Relaxed crystal structures

AlSbTe3 (R3m), relaxed in r2SCAN+rVV10:
{"group": "R3m", "cell": {"a": 4.246, "c": 31.926}, "sites": [["Al", "3a", 0, 0, 0.7003], ["Sb", "3a", 0, 0, 0.5067], ["Te", "3a", 0, 0, -0.0025], ["Te", "3a", 0, 0, 0.7799], ["Te", "3a", 0, 0, 0.2271]]}

YSbBr3 (P-3), relaxed in r2SCAN+rVV10:
{"group": "P-3", "cell": {"a": 7.069, "c": 24.28}, "sites": [["Y", "2d", "1/3", "2/3", -0.0003], ["Y", "2c", 0, 0, 0.2614], ["Y", "2d", "2/3", "1/3", 0.2611], ["Br", "6g", 0.3494, -0.0009, 0.0654], ["Br", "6g", 0.9832, 0.6672, 0.1957], ["Br", "6g", 0.6822, 0.6663, 0.3267], ["Sb", "6g", 0.6661, -0.001, 0.4666]]}

YSbCl3 (P-3), relaxed in r2SCAN+rVV10:
{"group": "P-3", "cell": {"a": 6.914, "c": 23.066}, "sites": [["Y", "2d", "1/3", "2/3", 0], ["Y", "2c", 0, 0, 0.255], ["Y", "2d", "2/3", "1/3", 0.255], ["Cl", "6g", 0.3627, -0.0003, 0.0633], ["Cl", "6g", 0.97, 0.6669, 0.1916], ["Cl", "6g", 0.6942, 0.6666, 0.3181], ["Sb", "6g", 0.666, -0.0011, 0.4641]]}

Si3SbBr (P3m1), relaxed in r2SCAN+rVV10:
{"group": "P3m1", "cell": {"a": 3.918, "c": 9.894}, "sites": [["Br", "1a", 0, 0, 0], ["Si", "1a", 0, 0, 0.2266], ["Si", "1b", "1/3", "2/3", 0.3005], ["Si", "1b", "1/3", "2/3", 0.5373], ["Sb", "1c", "2/3", "1/3", 0.662]]}

GaSi3Sb (Cc), relaxed in r2SCAN+rVV10:
{"group": "Cc", "cell": {"a": 12.735, "b": 5.71, "c": 8.98, "beta": 134.84}, "sites": [["Sb", "4a", 0, 0.6185, 0], ["Ga", "4a", 0.1103, 0.8983, 0.3209], ["Si", "4a", 0.8961, 0.8861, 0.6868], ["Si", "4a", 0.2132, 0.3667, 0.1051], ["Si", "4a", 0.7927, 0.3465, 0.8938]]}

LuSbBr3 (P-3), relaxed in r2SCAN+rVV10:
{"group": "P-3", "cell": {"a": 6.967, "c": 24.27}, "sites": [["Lu", "2d", "1/3", "2/3", -0.0004], ["Lu", "2c", 0, 0, 0.2601], ["Lu", "2d", "2/3", "1/3", 0.2599], ["Br", "6g", 0.3516, -0.0011, 0.0644], ["Br", "6g", 0.9811, 0.6671, 0.1955], ["Br", "6g", 0.6845, 0.6664, 0.3244], ["Sb", "6g", 0.6661, -0.001, 0.4661]]}
